Relaxed point defects in Cd2Ge2AsP3 (C2)

Each is one defect in a periodic cell, named by the atoms that it adds and removes. Nearby atoms may have rearranged, and its site needn't be the most stable one. Unless it was free, the lattice is the bulk crystal's, which may come from another functional.

One interstitial Se atom (As6Cd12Ge12P18Se, charge -2), loosely relaxed in r2SCAN:
49
Lattice="3.4772 -8.6948 5.157 3.4772 8.6948 5.157 -5.4028 0 10.3418" pbc="T T T"
P 1.909 3.823 3.381
P 1.223 -1.506 3.785
Cd -0.758 -0.006 4.442
As 3.486 -4.735 5.223
Cd 1.531 3.007 5.753
Cd 1.696 -2.904 5.901
P -0.25 -4.433 6.534
P -0.428 1.519 6.511
Ge 4.057 -0.087 7.058
Ge 3.97 -6.234 7.163
Ge 3.991 5.797 7.192
P 1.945 -7.394 7.568
P 2.083 4.542 7.709
P 2.091 -1.17 7.77
Ge 0.253 -5.986 8.217
Se 3.727 -3.361 8.348
Ge 0.266 0.123 8.258
Ge 0.181 5.735 8.341
P -1.367 -1.485 8.715
P 4.607 1.435 8.738
P -1.565 4.273 8.857
Cd -3.262 -0.056 9.541
Cd 2.672 2.889 9.598
Cd 1.819 -2.843 9.974
As 0.654 1.341 10.339
As 0.788 7.054 10.289
As 0.245 -4.809 10.351
Cd 4.817 -0.157 10.713
Cd -1.357 -2.699 11.009
Cd -1.298 3.047 11.165
P -2.999 1.21 11.682
P 2.941 -1.526 11.765
Ge 1.483 5.698 12.189
Ge 1.232 -5.872 12.286
Ge 1.228 -0.048 12.276
P -0.583 -7.174 12.893
P -0.393 4.653 12.911
P -0.55 -1.371 13.003
Ge -2.429 -5.858 13.51
Ge -2.422 -0.09 13.504
Ge -2.262 5.85 13.739
P 1.878 1.413 13.949
Cd 0.001 2.967 14.773
Cd -0.009 -2.987 14.992
As -1.919 1.26 15.47
As -1.78 7.267 15.648
Cd 2.282 0.027 16.062
P 0.491 -1.489 17.032
P 0.313 4.334 16.955

One interstitial Se atom (As6Cd12Ge12P18Se), loosely relaxed in r2SCAN:
49
Lattice="3.4772 -8.6948 5.157 3.4772 8.6948 5.157 -5.4028 0 10.3418" pbc="T T T"
P 1.176 -1.523 3.652
Cd -0.749 -0.015 4.382
Cd 1.693 -2.888 5.751
Cd 1.443 2.634 6.038
P -0.211 -4.399 6.542
P -0.523 1.234 6.64
Ge 3.785 -6.088 7.084
Ge 4.056 -0.074 7.078
Ge 4.014 5.72 7.064
P 1.92 -7.337 7.574
P 2.156 -1.284 7.686
P 2.109 4.488 7.658
Ge 0.217 -5.931 8.268
Ge 0.235 5.689 8.316
Ge 0.274 -0.073 8.378
P 4.624 1.39 8.794
P -1.509 4.232 8.824
P -1.438 -1.531 8.854
P 3.912 -4.874 9.038
Cd 2.474 -2.873 9.608
Cd 2.72 2.929 9.601
Cd -3.241 0.142 9.679
As 0.802 7.063 10.24
As 0.631 -4.639 10.281
As 0.767 1.282 10.32
Cd 4.87 -0.173 10.792
Cd -1.233 -2.915 10.997
Cd -1.146 3.009 11.068
P 3 -1.601 11.738
P -3.062 1.461 11.849
Ge 1.284 -0.105 12.237
Ge 1.58 5.802 12.17
Ge 1.278 -5.9 12.255
P -0.261 4.671 12.824
P -0.585 -7.138 12.883
P -0.583 -1.339 12.89
Ge -1.957 6.149 13.443
Ge -2.453 -5.89 13.52
Ge -2.455 -0.083 13.5
P 1.89 1.389 13.923
Se -2.777 4.07 14.059
Cd 0.074 -2.945 14.786
Cd 0.06 2.964 14.772
As -1.85 -4.626 15.493
As -1.889 1.228 15.47
As -1.741 7.263 15.55
Cd 2.345 0.063 16.052
P 0.446 -1.461 16.866
P 0.371 4.263 16.953

One interstitial Se atom (As6Cd12Ge12P18Se, charge +2), loosely relaxed in r2SCAN:
49
Lattice="3.4772 -8.6948 5.157 3.4772 8.6948 5.157 -5.4028 0 10.3418" pbc="T T T"
P 1.094 -1.47 3.69
P 1.119 4.05 3.828
Cd -0.827 0.067 4.524
As 3.444 6.965 5.148
As 3.418 -4.524 5.273
Cd 1.553 -2.758 5.815
Cd 1.576 2.758 5.991
P -0.272 -4.366 6.54
P -0.396 1.323 6.679
Ge 4.021 -5.963 7.139
Ge 4.087 -0.112 7.118
Ge 3.992 5.72 7.145
P 2.115 -7.161 7.7
P 2.214 -1.339 7.781
P 2.156 4.463 7.814
Ge 0.341 -5.797 8.251
Ge 0.233 5.663 8.299
Ge 0.277 -0.147 8.367
P 4.727 1.344 8.832
P -1.5 -1.586 8.857
P -1.462 4.248 8.903
Cd 2.757 -2.976 9.65
Cd -3.464 -0.115 9.605
Cd 2.77 2.801 9.673
As 0.776 -4.56 10.313
As 0.796 1.176 10.311
As 0.752 6.884 10.363
Cd -1.169 -2.909 11.017
Cd 5.003 -0.051 10.963
Cd -1.155 2.784 11.011
P 3.102 -1.558 11.775
P -3.106 1.316 11.75
Ge 1.407 -5.813 12.316
Ge 1.303 -0.163 12.251
Ge 1.369 5.557 12.365
P -0.594 -1.326 12.932
P -0.584 4.363 12.917
P -0.495 -6.878 13.113
Ge -2.49 -0.079 13.522
Ge -2.478 -5.777 13.633
P 1.889 1.618 13.662
Ge -2.514 5.43 13.695
Cd -0.028 -3.076 14.644
Cd -0.036 2.932 14.897
As -1.876 1.187 15.508
Cd 2.364 1.214 15.963
P 0.228 -1.959 17.01
Se 2.344 -1.165 16.979
P 0.389 4.312 17.021

One interstitial Se atom (As6Cd12Ge12P18Se, charge -1, atomic moments summing to 0.5 μB), relaxed in r2SCAN:
49
Lattice="3.4772 -8.6948 5.157 3.4772 8.6948 5.157 -5.4028 0 10.3418" pbc="T T T"
P 1.199 -1.528 3.715
Cd -0.763 -0.05 4.413
As 3.437 1.315 5.105
Cd 1.764 -2.894 5.794
Cd 1.359 2.737 5.944
P -0.131 -4.43 6.535
P -0.532 1.261 6.639
Ge 4.004 -0.035 7.012
Ge 3.811 -6.074 7.092
Ge 3.99 5.731 7.124
P 1.961 -7.343 7.6
P 2.138 -1.249 7.696
P 2.093 4.46 7.684
Ge 0.247 -5.949 8.282
Ge 0.228 5.677 8.33
Ge 0.24 -0.078 8.37
P -1.475 -1.544 8.818
P 4.613 1.371 8.78
P -1.54 4.239 8.833
P 3.982 -4.754 8.97
Cd 2.452 -2.849 9.615
Cd 2.725 2.898 9.614
Cd -3.302 0.105 9.7
As 0.617 -4.63 10.29
As 0.759 1.265 10.314
As 0.786 7.023 10.273
Cd 4.883 -0.171 10.799
Cd -1.277 -2.898 10.978
Cd -1.138 2.986 11.052
P 2.999 -1.597 11.751
P -3.062 1.459 11.844
Ge 1.28 -0.105 12.246
Ge 1.617 5.715 12.159
Ge 1.249 -5.903 12.263
P -0.155 4.511 12.829
P -0.607 -7.153 12.884
P -0.609 -1.325 12.87
Ge -1.721 6.279 13.36
Ge -2.471 -5.898 13.521
Ge -2.467 -0.062 13.513
P 1.942 1.345 13.948
Se -2.71 4.196 13.935
Cd 0.056 -2.906 14.773
Cd 0.096 2.9 14.816
As -1.823 -4.646 15.48
As -1.767 7.221 15.619
Cd 2.283 -0.001 16.088
P 0.336 -1.458 16.854
P 0.348 4.268 16.974

One interstitial Se atom (As6Cd12Ge12P18Se, charge +1, atomic moments summing to 0.5 μB), loosely relaxed in r2SCAN:
49
Lattice="3.4772 -8.6948 5.157 3.4772 8.6948 5.157 -5.4028 0 10.3418" pbc="T T T"
P 1.168 -1.486 3.696
P 1.097 4.03 3.86
Cd -0.693 0.108 4.503
As 3.487 -4.538 5.216
As 3.443 6.976 5.169
Cd 1.596 -2.809 5.822
Cd 1.601 2.712 5.979
P -0.294 -4.335 6.571
P -0.404 1.342 6.705
Ge 4.035 -5.941 7.134
Ge 4.024 5.715 7.148
Ge 3.992 -0.091 7.199
P 2.129 -7.135 7.699
P 2.108 -1.314 7.796
P 2.182 4.442 7.761
Ge 0.342 -5.78 8.267
Ge 0.317 5.687 8.33
Ge 0.203 -0.133 8.405
P -1.557 -1.576 8.888
P 4.69 1.372 8.87
P -1.426 4.278 8.912
Cd 2.753 -2.951 9.643
Cd -3.51 -0.102 9.58
Cd 2.755 2.864 9.691
As 0.786 -4.546 10.325
As 0.792 1.209 10.318
As 0.925 6.965 10.297
Cd -1.151 -2.907 11.032
Cd 5.004 -0.041 10.982
Cd -1.169 2.81 11.031
P 3.119 -1.559 11.782
P -3.104 1.312 11.754
P -3.064 -4.393 11.857
Ge 1.345 -0.126 12.247
Ge 1.4 -5.795 12.33
Ge 1.331 5.633 12.332
P -0.545 -1.303 12.924
P -0.616 4.407 12.927
P -0.496 -6.941 13.042
Ge -2.444 -0.078 13.522
Ge -2.468 -5.825 13.602
P 1.919 1.62 13.703
Ge -2.563 5.458 13.723
Cd 0.038 -3.006 14.666
Cd -0.002 2.947 14.88
As -1.836 1.179 15.521
Cd 2.452 0.941 15.933
Se 2.101 -1.441 16.692
P -0.101 -2.001 17.132
